Relaxed structures: amorphous SiO2/HfO2 with an oxide layer of 75% W and 25% Mg

Each slab has the added oxide between SiO2 below and HfO2 above. Learned potentials melted, quenched and relaxed it. DFT then relaxed only its middle, for up to 12 steps.

A slab (Hf24Mg2O116Si24W6), relaxed in r2SCAN:
172
Lattice="10.5 0 0 0 10.5 0 0 0 30" pbc="T T F"
O 2.17 0.05 5.237
O 9.89 1.242 5.196
O 4.675 0.869 5.262
O 7.197 1.579 5.439
O 4.207 8.718 5.598
O 5.341 3.475 5.717
Si 0.76 0.581 5.889
Si 3.661 10.243 5.867
Si 5.706 1.906 5.982
O 4.379 6.017 5.976
O 2.787 3.875 6.078
Si 8.631 1.666 6.189
Si 4.265 4.461 6.431
Si 4.683 7.5 6.589
O 0.191 9.733 6.596
O 0.354 4.46 6.747
O 1.183 1.843 6.814
O 8.65 3.185 6.778
O 6.298 7.531 6.85
Si 1.56 3.396 7.026
O 8.454 5.859 7.153
O 8.646 0.603 7.432
Si 9.352 4.511 7.382
O 3.704 10.429 7.492
O 5.608 1.663 7.599
Si 7.62 7.162 7.737
O 8.622 8.437 7.734
Si 9.533 9.768 7.738
O 3.813 7.754 7.944
O 4.452 4.374 8.055
Si 4.726 0.668 8.522
O 2.054 3.38 8.571
O 9.582 4.357 8.978
O 10.481 9.773 9.077
Si 3.192 4.359 9.174
O 2.519 5.838 9.229
O 7.169 7.079 9.296
Si 3.427 7.172 9.369
O 5.813 10.326 9.4
O 3.682 1.245 9.635
O 2.515 8.423 9.83
O 7.031 4.725 10.06
O 4.761 6.638 10.122
Si 1.093 9.162 10.099
Si 8.637 4.549 10.291
Si 6.335 6.227 10.441
O 3.503 3.969 10.729
O 0.329 7.928 10.777
O 1.621 10.458 10.933
Si 3.118 0.55 11.014
O 9.183 5.889 11.049
Si 5.765 10.392 11.028
O 8.928 3.21 11.152
O 4.259 9.976 11.456
O 6.049 1.421 11.576
Si 9.793 7.207 11.714
O 6.871 9.486 11.703
O 8.903 0.664 11.982
O 6.5 6.354 12
O 3.153 1.722 12.11
Si 3.479 3.291 12.195
Si 9.018 2.221 12.402
O 8.909 8.342 12.395
Si 8.201 9.782 12.588
O 5.037 3.505 12.785
Si 6.045 2.204 12.98
O 0.112 6.589 13.022
O 10.359 2.606 13.236
O 7.633 2.627 13.328
O 2.339 3.708 13.284
Mg 6.065 5.471 13.623
O 10.451 10.097 14.044
O 4.132 6.073 14.084
O 7.885 10.076 14.133
Si 1.098 3.122 14.187
O 8.213 5.488 14.174
O 5.566 1.399 14.275
O 3.458 10.152 14.285
W 9.874 5.91 14.525
O 0.533 4.571 14.809
O 6.068 4.184 15.317
Mg 7.854 3.047 15.42
W 9.413 10.33 15.397
W 4.469 0.345 15.453
O 1.308 2.361 15.566
O 9.232 1.618 15.696
O 10.16 7.124 15.731
W 4.109 6.483 15.792
O 5.791 7.039 16.012
O 5.614 9.625 15.973
O 2.875 7.703 16.214
O 4.133 2.153 16.407
O 8.217 9.179 16.455
O 0.149 9.73 16.625
O 8.971 4.109 16.655
O 3.906 4.956 16.721
O 6.727 2.291 16.925
W 5.468 3.514 16.939
O 3.313 10.445 16.956
Hf 0.009 2.779 17.249
O 8.046 6.886 17.364
Hf 6.591 8.322 17.474
Hf 9.713 8.139 17.592
O 6.337 4.71 18.114
Hf 2.711 8.813 18.102
Hf 3.24 1.523 18.288
O 1.111 7.644 18.254
O 4.607 7.949 18.256
O 9.796 1.443 18.415
Hf 8.522 5.166 18.405
O 1.759 2.787 18.498
O 6.475 10.26 18.527
O 4.639 3.042 18.722
O 10.362 4.306 18.68
O 1.724 0.001 18.943
O 9.15 9.355 19.035
O 9.528 6.825 19.349
O 4.245 0.474 19.618
O 6.796 7.555 19.559
Hf 0.019 0.326 19.877
O 7.884 4.248 20.02
O 2.383 5.433 19.976
Hf 6.024 3.87 20.124
O 2.844 8.136 20.057
W 6.02 0.129 20.196
Hf 1.084 3.906 20.238
Hf 1.132 7.018 20.237
Hf 4.706 7.338 20.244
Hf 8.5 8.109 20.603
O 6.122 1.905 20.784
O 7.588 9.883 20.829
O 0.429 2.027 20.904
O 5.299 5.528 20.907
O 0.067 8.848 20.955
O 5.224 9.104 20.997
O 0.12 5.462 21.066
O 3.947 0.292 22.614
O 9.197 0.29 22.607
O 3.956 3.785 22.613
O 9.207 3.779 22.609
O 3.949 7.295 22.617
O 9.201 7.289 22.61
O 1.225 0.29 22.808
O 6.475 0.288 22.809
O 1.234 3.787 22.801
O 6.484 3.787 22.801
O 1.227 7.289 22.808
O 6.476 7.29 22.811
Hf 0.113 2.039 23.093
Hf 5.363 2.039 23.096
Hf 0.118 5.534 23.092
Hf 5.367 5.536 23.098
Hf 0.112 9.04 23.094
Hf 5.36 9.04 23.102
Hf 2.696 0.29 24.198
Hf 7.948 0.287 24.194
Hf 2.7 3.787 24.195
Hf 7.951 3.784 24.192
Hf 2.698 7.289 24.199
Hf 7.951 7.287 24.195
O 1.548 2.042 24.623
O 3.991 2.039 24.57
O 6.801 2.04 24.622
O 9.241 2.034 24.567
O 1.554 5.536 24.621
O 3.995 5.538 24.566
O 6.806 5.535 24.622
O 9.245 5.533 24.56
O 1.549 9.039 24.621
O 3.989 9.044 24.574
O 6.801 9.038 24.624
O 9.241 9.039 24.565

A slab (Hf24Mg2O116Si24W6), relaxed in r2SCAN:
172
Lattice="10.5 0 0 0 10.5 0 0 0 30" pbc="T T F"
O 2.688 8.373 5.261
O 5.634 8.903 5.301
O 8.114 7.74 5.358
O 8.917 5.226 5.593
O 0.233 7.231 5.582
O 9.83 2.774 5.805
O 2.514 5.866 5.931
O 7.098 3.295 6.009
Si 9.237 6.753 6.021
Si 4.132 8.754 5.963
O 1.936 1.716 6.081
Si 1.753 7.309 6.108
Si 7.04 8.724 6.105
O 4.581 2.198 6.27
Si 8.638 3.799 6.306
O 4.945 4.82 6.251
O 7.721 10.191 6.324
Si 0.407 1.832 6.632
O 3.812 10.216 6.571
O 10.269 0.332 6.677
Si 5.612 3.394 6.675
Si 3.354 1.25 6.782
Si 3.883 5.871 6.826
O 4.424 7.41 6.851
Si 8.854 0.055 7.436
O 9.16 6.843 7.644
O 6.888 8.104 7.626
O 1.863 7.658 7.728
O 8.757 3.938 7.933
O 0.353 2.418 8.171
O 8.46 1.379 8.286
O 5.71 3.415 8.279
O 3.043 1.366 8.35
O 3.432 5.638 8.381
Si 8.254 7.881 8.498
O 9.001 9.326 8.481
Si 9.342 2.672 8.764
Si 2.546 6.866 9.006
O 3.505 8.014 9.541
Si 3.66 1.003 9.781
Si 5.474 3.457 9.913
O 4.763 10.264 9.887
O 1.486 6.376 10.123
O 8.122 7.574 10.051
O 4.317 2.398 10.269
O 9.266 3.021 10.287
O 5.231 5.029 10.261
Si 4.482 8.781 10.527
O 2.396 0.564 10.674
O 5.661 7.699 10.814
O 0.991 8.792 11.02
O 6.522 3.066 11.232
Si 5.71 6.137 11.336
Si 0.903 7.204 11.407
Mg 8.388 3.934 11.64
O 7.342 5.752 11.59
Si 8.32 7.105 11.567
Si 2.111 9.805 11.629
O 9.873 6.722 11.72
O 3.57 9.026 11.868
O 4.83 6.097 12.663
O 1.812 6.999 12.692
Si 6.169 2.45 12.795
O 7.722 7.955 12.804
O 6.618 0.956 12.978
O 4.525 2.689 12.998
O 1.63 10.386 13.024
O 9.72 3.927 13.118
O 1.775 2.517 13.595
Hf 3.415 6.882 13.813
O 6.907 3.474 13.861
O 9.547 1.242 14.014
O 2.58 4.961 14
W 0.013 2.721 14.112
W 3.393 3.381 14.264
Si 7.134 7.713 14.347
Mg 7.824 0.358 14.361
O 0.263 8.775 14.497
Si 1.612 9.671 14.46
O 5.663 8.323 14.554
O 2.943 8.75 14.629
O 7.131 6.119 14.682
O 4.756 4.355 15.049
O 8.246 8.578 15.193
O 1.599 0.294 15.595
W 6.777 4.532 15.623
O 0.036 3.337 15.738
Si 9.81 8.326 15.738
O 3.404 2.425 15.811
O 3.807 6.703 15.814
O 10.086 6.785 16.054
O 7.839 0.615 16.34
O 8.365 4.346 16.27
O 4.674 0.181 16.357
Hf 4.449 8.598 16.354
O 5.986 2.64 16.535
O 1.887 4.78 16.824
O 10.088 9.409 16.926
O 5.976 5.242 17.033
Hf 10.429 5.127 17.146
Hf 3.736 5.158 17.127
W 4.628 1.736 17.275
O 5.929 8.103 17.49
Hf 1.437 10.484 17.536
O 2.77 8.864 17.631
W 8.689 0.567 17.882
O 10.355 1.277 17.945
O 2.828 1.32 18.155
O 4.099 3.405 18.28
O 8.696 6.503 18.487
O 0.778 6.332 18.665
O 3.503 6.33 18.689
O 8.019 1.926 18.785
O 9.982 4.17 18.82
O 5.277 0.893 18.873
O 8.315 9.564 18.903
Hf 7.152 7.586 18.995
Hf 1.976 7.773 19.323
O 0.961 9.637 19.351
O 6.209 6.111 19.847
Hf 2.956 2.556 19.921
O 1.11 2.56 20.148
Hf 9.759 6.032 20.138
O 5.754 8.866 20.084
Hf 9.631 2.689 20.21
Hf 4.426 6.02 20.491
Hf 9.818 9.356 20.507
W 5.224 10.471 20.553
O 0.508 7.633 20.73
O 9.254 0.755 20.839
O 3.446 4.297 20.839
O 8.485 7.754 20.795
O 3.498 0.771 20.858
O 3.32 7.692 20.869
O 8.81 4.358 20.975
O 6.557 0.788 21.187
O 4.67 2.564 22.557
O 9.921 2.556 22.559
O 4.676 6.056 22.557
O 9.925 6.059 22.557
O 4.675 9.554 22.56
O 9.924 9.556 22.559
O 2.151 6.059 22.749
O 2.145 2.557 22.755
O 7.396 2.558 22.753
O 7.4 6.059 22.756
O 2.149 9.558 22.755
O 7.399 9.556 22.751
Hf 3.261 0.808 23.044
Hf 8.513 0.808 23.043
Hf 3.264 4.308 23.041
Hf 8.512 4.308 23.043
Hf 3.268 7.809 23.043
Hf 8.517 7.808 23.044
Hf 0.675 2.556 24.143
Hf 5.925 2.558 24.141
Hf 0.682 6.057 24.139
Hf 5.929 6.057 24.143
Hf 0.679 9.555 24.143
Hf 5.932 9.556 24.141
O 4.635 0.813 24.512
O 9.884 0.808 24.516
O 4.633 4.311 24.518
O 9.885 4.31 24.514
O 4.641 7.807 24.517
O 9.891 7.809 24.517
O 1.825 0.806 24.57
O 7.075 0.806 24.566
O 1.826 4.308 24.564
O 7.074 4.306 24.567
O 1.832 7.806 24.566
O 7.082 7.809 24.569

A slab (Hf24Mg2O116Si24W6), relaxed in r2SCAN:
172
Lattice="10.5 0 0 0 10.5 0 0 0 30" pbc="T T F"
O 8.064 9.692 5.164
O 6.904 7.275 5.405
O 8.141 2.042 5.606
O 1.685 6.778 5.675
O 9.667 7.594 5.68
O 1.143 9.414 5.669
O 4.306 6.373 5.802
Si 8.178 8.204 5.869
O 1.596 1.596 5.983
O 2.412 4.269 6.043
Si 8.206 0.493 6.159
Si 0.683 7.931 6.203
Si 2.838 5.842 6.329
O 10.346 3.455 6.358
Si 5.647 7.048 6.458
Si 0.858 0.258 6.551
Si 1.409 3.101 6.616
O 9.749 0.4 6.673
Si 8.802 3.103 6.682
O 8.108 4.556 6.857
O 5.395 8.51 7.187
O 6.993 0.261 7.254
O 7.948 8.412 7.49
O 6.148 6.028 7.606
O 0.767 7.976 7.833
O 2.857 6.079 7.923
Si 6.639 9.309 7.922
O 8.52 2.298 8.079
O 1.36 10.481 8.074
O 1.627 2.932 8.203
Si 7.375 5.182 8.174
Si 0.899 9.18 8.924
O 6.852 3.969 9.108
O 8.352 5.992 9.177
Si 7.523 2.522 9.335
O 6.238 1.565 9.468
Si 3.289 5.799 9.475
O 6.357 9.289 9.455
Si 2.504 2.824 9.559
O 9.891 9.296 9.6
O 3.338 4.2 9.696
O 3.65 1.676 9.787
O 4.75 6.436 9.844
O 1.869 9.165 10.224
Si 5.057 1.537 10.569
O 1.365 2.55 10.648
O 2.291 6.385 10.633
O 8.342 2.394 10.707
Si 8.351 5.947 10.807
Si 6.388 9.506 11.043
Si 9.282 8.933 11.07
Si 5.445 6.638 11.305
O 8.928 7.367 11.252
O 5.287 0.142 11.374
O 9.262 4.746 11.404
O 6.824 5.771 11.419
O 7.941 9.791 11.417
O 5.863 8.14 11.668
O 5.279 2.655 11.753
Si 1.536 9.417 11.817
Si 8.897 3.241 11.974
O 10.459 9.205 12.133
Si 1.22 2.032 12.171
Si 2.688 6.64 12.215
O 1.754 0.477 12.259
O 4.284 6.274 12.378
O 10.161 2.373 12.528
O 2.371 8.217 12.556
O 2.198 2.939 13.075
O 7.714 3.524 13.051
O 1.942 5.613 13.197
W 5.898 2.409 13.536
O 6.967 1.08 13.827
Si 2.02 4.222 14.063
Mg 7.258 5.087 14.258
O 5.276 9.355 14.262
O 4.517 1.75 14.408
O 6.436 6.814 14.494
O 0.551 4.078 14.712
O 5.923 3.769 14.812
O 3.126 4.199 15.205
W 5.259 7.9 15.243
O 3.679 7.003 15.341
O 8.726 5.343 15.47
Mg 6.082 0.236 15.56
O 8.028 0.091 16.077
O 9.484 2.599 16.053
O 3.16 9.375 16.139
O 0.468 0.537 16.215
W 9.993 4.424 16.235
Hf 4.469 3.226 16.353
O 2.929 1.64 16.676
O 5.715 1.704 16.823
O 0.846 5.626 16.808
O 5.911 8.599 16.765
W 2.102 0.095 16.905
Hf 2.361 7.266 16.917
W 9.188 0.979 17.006
O 5.325 5.104 17.087
O 0.988 8.632 17.064
O 9.408 4.264 17.968
O 8.299 1.872 18.263
O 3.878 7.467 18.274
O 4.276 3.312 18.444
O 9.636 10.245 18.398
O 4.383 10.41 18.61
O 1.501 3.606 18.713
O 6.578 6.717 18.75
O 1.779 10.418 18.685
O 1.593 6.906 18.847
O 9.579 6.987 18.775
Hf 5.693 1.544 18.896
O 6.725 3.571 18.852
W 5.691 5.065 18.868
O 6.864 10.311 18.86
Hf 5.567 8.726 18.957
Hf 0.412 5.228 19.084
Hf 0.251 8.612 19.061
O 4.263 5.31 20.004
Hf 2.829 3.304 20.127
Hf 8.395 0.084 20.235
Hf 8.378 3.283 20.236
Hf 3.099 0.052 20.293
Hf 8.182 6.898 20.254
Hf 3.037 7.059 20.261
O 4.271 1.714 20.372
O 9.496 1.718 20.54
O 9.443 5.029 20.469
O 4.219 8.693 20.522
O 9.357 8.781 20.517
O 6.837 8.477 20.63
O 1.645 8.684 20.638
O 1.808 1.647 20.719
O 6.928 1.692 20.652
O 1.771 5.204 20.713
O 6.879 5.195 20.658
O 2.82 3.419 22.336
O 8.076 3.415 22.344
O 2.825 6.914 22.336
O 8.076 6.909 22.341
O 2.82 10.412 22.335
O 8.07 10.418 22.343
O 0.296 3.419 22.54
O 5.546 3.415 22.529
O 0.297 6.918 22.533
O 5.548 6.915 22.537
O 0.29 10.415 22.527
O 5.544 10.417 22.538
Hf 1.406 1.665 22.816
Hf 6.661 1.667 22.827
Hf 1.411 5.169 22.821
Hf 6.663 5.164 22.824
Hf 1.41 8.668 22.817
Hf 6.659 8.666 22.824
Hf 4.073 3.414 23.92
Hf 9.324 3.416 23.931
Hf 4.072 6.914 23.924
Hf 9.326 6.915 23.925
Hf 4.07 10.415 23.922
Hf 9.324 10.414 23.924
O 2.773 1.665 24.288
O 5.215 1.669 24.348
O 8.027 1.669 24.303
O 10.468 1.66 24.344
O 2.775 5.17 24.298
O 5.217 5.16 24.343
O 8.027 5.165 24.302
O 10.47 5.17 24.349
O 2.777 8.667 24.293
O 5.218 8.664 24.348
O 8.029 8.664 24.294
O 10.471 8.667 24.346

A slab (Hf24Mg2O116Si24W6), relaxed in r2SCAN:
172
Lattice="10.5 0 0 0 10.5 0 0 0 30" pbc="T T F"
O 3.106 8.949 5.128
O 0.48 10.253 5.157
O 5.95 8.423 5.279
O 4.925 0.256 5.608
O 8.492 9.428 5.715
Si 4.584 9.181 5.806
O 8.967 1.576 5.857
Si 1.683 9.349 5.851
Si 9.61 0.079 6.035
O 7.892 6.78 5.954
Si 7.364 8.308 6.123
O 0.907 7.991 6.244
O 6.48 2.259 6.371
O 8.209 4.13 6.547
O 10.202 5.732 6.666
Si 5.309 1.259 6.812
Si 8.014 2.541 6.779
Si 8.597 5.654 6.898
O 3.987 2.076 7.181
O 2.145 10.183 7.163
Si 0.682 6.831 7.322
O 4.511 8.769 7.4
O 10.131 0.107 7.592
O 2.105 6.207 7.694
O 7.072 8.589 7.706
O 5.833 0.377 8.075
O 1.533 2.036 8.141
Si 1.116 0.447 8.156
Si 5.747 9.278 8.345
O 8.243 2.182 8.351
Si 3.064 2.583 8.379
O 3.358 4.165 8.447
O 8.265 6.064 8.447
O 0.012 7.313 8.727
Si 2.675 5.5 9.014
Si 9.174 6.849 9.548
O 3.85 6.471 9.559
O 3.774 1.885 9.71
O 1.26 10.402 9.664
O 5.548 8.58 9.776
Si 7.782 2.324 9.861
O 7.297 3.849 10.051
O 1.531 5.291 10.11
Si 4.969 7.203 10.441
O 8.524 8.043 10.451
O 6.695 1.365 10.72
O 9.572 5.804 10.701
O 9.003 1.732 10.788
O 6.109 6.079 10.782
Si 3.944 2.493 11.21
Si 6.376 4.541 11.19
O 5.011 3.689 11.337
Si 0.465 5.321 11.332
Si 1.097 10.297 11.255
O 2.502 3.212 11.355
O 0.008 9.205 11.658
Si 7.909 1.028 11.819
O 0.056 3.795 11.786
O 4.322 7.741 11.794
O 0.741 1.231 11.944
Si 8.999 8.663 11.896
O 2.472 9.896 11.983
Si 1.206 2.753 12.154
O 8.075 9.981 12.177
O 4.04 1.429 12.443
O 7.189 4.434 12.603
O 0.953 6.153 12.599
Si 3.282 0.169 13.16
O 7.877 1.915 13.167
O 9.044 7.781 13.265
Si 4.829 8.118 13.264
O 6.396 7.99 13.501
O 1.623 2.903 13.715
O 4.362 9.613 13.708
W 8.257 3.648 13.932
O 9.334 5.037 14.022
O 4.115 7 14.19
O 2.277 0.535 14.433
Hf 0.214 6.758 14.369
O 9.797 2.561 14.788
O 1.887 7.607 14.965
Hf 7.61 8.052 15.047
W 0.955 1.914 15.149
O 7.19 3.798 15.291
O 9.664 8.291 15.633
Mg 1.504 9.263 15.919
O 0.318 0.343 16.007
W 3.799 7.148 16.02
O 0.186 5.745 16.135
O 7.427 9.687 16.084
O 4.662 5.515 16.177
O 7.776 6.424 16.258
O 1.632 2.895 16.4
O 5.452 7.938 16.462
O 3.158 8.856 16.879
O 8.489 1.494 17.015
Hf 6.435 5.018 17.027
Hf 9.157 10.057 17.057
O 2.608 6.465 17.265
O 5.235 3.244 17.428
Hf 9.698 6.974 17.415
Mg 1.215 4.67 17.554
O 0.711 8.366 17.72
O 8.004 3.968 17.918
O 8.346 8.388 18.098
Hf 6.294 8.672 18.39
W 8.869 2.51 18.468
O 0.03 3.098 18.507
O 3.424 1.324 18.627
O 2.997 4.374 18.69
W 2.555 8.157 18.663
W 4.176 2.904 18.812
O 6.184 5.849 18.782
O 9.676 0.311 18.909
O 10.174 5.767 18.891
O 6.3 0.032 18.966
O 4.337 8.059 18.961
O 2.28 9.67 19.55
O 2.141 6.799 19.822
O 8.06 2.185 20.052
O 5.443 2.731 20.081
O 6.648 8.073 20.252
O 9.981 8.155 20.529
O 2.891 2.883 20.621
Hf 6.41 0.97 20.7
Hf 2.711 4.96 20.671
Hf 9.775 10.046 20.703
Hf 2.775 0.891 20.781
Hf 9.872 6.248 20.818
Hf 6.28 6.288 20.756
O 8.056 5.496 21.241
O 4.553 0.209 21.301
O 4.53 5.362 21.31
O 1 0.223 21.412
O 0.879 5.067 21.405
O 7.953 10.375 21.394
O 2.767 1.292 23.005
O 6.268 1.292 23.008
O 9.768 1.293 23.008
O 2.769 6.544 23.014
O 6.268 6.54 23.011
O 9.771 6.544 23.011
O 2.771 4.017 23.203
O 6.27 4.013 23.205
O 9.771 4.017 23.208
O 2.771 9.265 23.206
O 6.271 9.264 23.202
O 9.77 9.265 23.204
Hf 1.021 5.132 23.495
Hf 4.521 5.131 23.493
Hf 8.021 5.129 23.493
Hf 1.019 10.38 23.489
Hf 4.522 10.378 23.488
Hf 8.022 10.38 23.491
Hf 2.77 2.542 24.59
Hf 6.27 2.542 24.594
Hf 9.77 2.542 24.594
Hf 2.769 7.794 24.598
Hf 6.27 7.793 24.595
Hf 9.77 7.793 24.595
O 1.02 1.247 24.961
O 4.52 1.246 24.959
O 8.021 1.246 24.965
O 1.023 3.687 25.018
O 4.52 3.688 25.018
O 8.019 3.687 25.02
O 1.019 6.498 24.969
O 4.522 6.497 24.967
O 8.021 6.497 24.964
O 1.02 8.941 25.018
O 4.521 8.939 25.019
O 8.018 8.938 25.019

A slab (Hf24Mg2O116Si24W6), relaxed in r2SCAN:
172
Lattice="10.5 0 0 0 10.5 0 0 0 30" pbc="T T F"
O 5.563 3.87 5.201
O 8.309 4.967 5.215
O 2.836 3.386 5.435
O 0.028 6.51 5.474
O 0.514 9.245 5.59
O 0.252 3.848 5.698
O 1.137 1.319 5.893
Si 7.028 4.199 5.903
Si 9.777 5.136 5.937
O 6.629 0.207 6.095
O 9.182 0.542 6.114
O 7.637 2.713 6.111
Si 4.324 3.213 6.077
O 4.456 1.588 6.206
Si 1.472 2.885 6.171
Si 0.607 7.782 6.305
O 4.326 9.26 6.254
Si 0.201 0.11 6.426
Si 5.103 0.162 6.647
Si 7.81 1.194 6.611
O 2.194 7.564 6.623
O 6.644 5.121 7.198
Si 3.623 8.075 7.193
O 4.559 6.758 7.407
O 4.365 4.037 7.5
O 9.522 5.233 7.524
O 10.154 7.907 7.628
O 1.792 2.909 7.763
Si 5.218 5.362 7.966
O 0.399 10.289 8.047
O 7.838 1.337 8.213
O 5.194 0.178 8.255
O 3.38 8.829 8.619
Si 10.381 8.952 8.86
Si 8.816 5.44 8.995
O 8.227 3.937 9.277
Si 4.648 9.588 9.334
Si 1.975 2.74 9.383
Si 7.836 2.365 9.462
O 5.3 5.274 9.544
O 7.761 6.661 9.457
O 5.826 8.479 9.49
O 9.023 9.254 9.618
O 3.301 1.972 9.901
O 0.872 8.155 9.875
O 10.064 5.771 9.975
O 0.75 1.901 10.074
O 1.993 4.215 10.072
O 6.409 2.317 10.212
Si 6.854 7.682 10.433
O 8.807 1.678 10.526
O 4.207 10.216 10.741
Si 0.279 6.947 10.822
Si 5.25 5.441 11.148
Si 10.225 1.354 11.169
Si 3.588 1.124 11.304
Si 9.07 9.098 11.254
Si 2.257 4.888 11.518
O 6.059 6.773 11.504
O 7.499 8.82 11.459
O 3.734 5.527 11.621
O 1.369 6.226 11.718
O 10.056 10.31 11.68
Si 6.136 2.651 11.772
O 9.744 7.725 11.791
O 5.947 4.236 11.93
O 4.801 1.852 12.162
O 2.325 1.032 12.254
O 10.165 2.13 12.645
O 7.403 2.378 12.754
O 2.036 3.964 12.811
Si 8.759 2.043 13.526
Mg 1.592 2.154 13.623
O 8.495 0.5 14.037
Mg 2.656 4.91 14.389
O 4.56 5.494 14.636
O 9.125 2.966 14.78
O 8.264 8.573 15.108
O 1.911 6.443 15.334
O 2.271 3.269 15.391
O 3.966 8.389 15.426
O 1.082 1.063 15.516
O 6.965 4.366 15.456
W 7.896 10.407 15.704
O 6.382 0.887 15.839
W 5.592 5.302 16.04
O 9.053 5.851 16.226
O 6.573 6.793 16.401
W 2.953 7.418 16.39
Hf 8.849 3.817 16.494
W 8.455 7.513 16.638
O 9.038 0.71 16.676
W 1.823 2.106 16.726
O 3.551 1.402 16.936
O 4.856 3.829 16.959
O 9.998 8.306 17.066
O 0.131 3.228 17.237
O 7.331 9.221 17.209
O 4.032 6.182 17.309
Hf 5.445 1.883 17.376
O 1.975 8.504 17.41
O 7.379 3 17.654
O 2.378 3.481 18.125
O 1.265 0.818 18.378
O 8.114 7.47 18.547
Hf 0.484 9.379 18.588
O 6.137 0.393 18.722
Hf 3.88 4.597 18.883
O 9.108 5.077 18.884
O 5.923 5.288 18.954
O 5.594 8.294 19.049
O 8.964 10.058 19.127
O 2.111 5.762 19.221
W 7.15 9.118 19.21
O 4.894 2.664 19.267
Hf 0.645 4.032 19.282
Hf 7.509 3.935 19.489
O 9.465 2.771 19.686
O 0.022 7.809 19.925
O 2.011 9.218 19.881
Hf 2.017 0.866 20.389
O 1.61 2.78 20.417
Hf 9.088 6.525 20.403
Hf 8.952 1.104 20.512
Hf 5.583 1.255 20.525
Hf 5.58 6.663 20.541
Hf 2.029 7.236 20.59
O 7.429 7.912 20.724
O 7.238 2.418 20.764
O 3.905 7.64 20.846
O 4.153 5.058 20.86
O 7.165 10.361 20.891
O 0.215 0.203 20.999
O 3.871 0.332 20.97
O 0.211 5.323 20.974
O 7.394 5.301 21.025
O 2.067 1.183 22.621
O 5.572 1.181 22.62
O 9.07 1.184 22.621
O 2.076 6.433 22.634
O 5.575 6.432 22.634
O 9.078 6.438 22.64
O 2.071 3.906 22.826
O 5.574 3.905 22.823
O 9.074 3.91 22.829
O 2.076 9.153 22.818
O 5.574 9.151 22.819
O 9.075 9.156 22.827
Hf 0.324 5.024 23.122
Hf 3.824 5.021 23.115
Hf 7.324 5.024 23.12
Hf 0.326 10.272 23.103
Hf 3.825 10.27 23.101
Hf 7.323 10.269 23.105
Hf 2.071 2.431 24.209
Hf 5.572 2.431 24.208
Hf 9.071 2.431 24.21
Hf 2.077 7.687 24.216
Hf 5.575 7.685 24.217
Hf 9.077 7.688 24.223
O 0.319 1.137 24.578
O 3.822 1.138 24.572
O 7.32 1.137 24.577
O 0.322 3.578 24.643
O 3.822 3.579 24.638
O 7.32 3.579 24.642
O 0.332 6.391 24.598
O 3.827 6.39 24.589
O 7.325 6.39 24.595
O 0.329 8.834 24.637
O 3.825 8.835 24.637
O 7.323 8.833 24.638
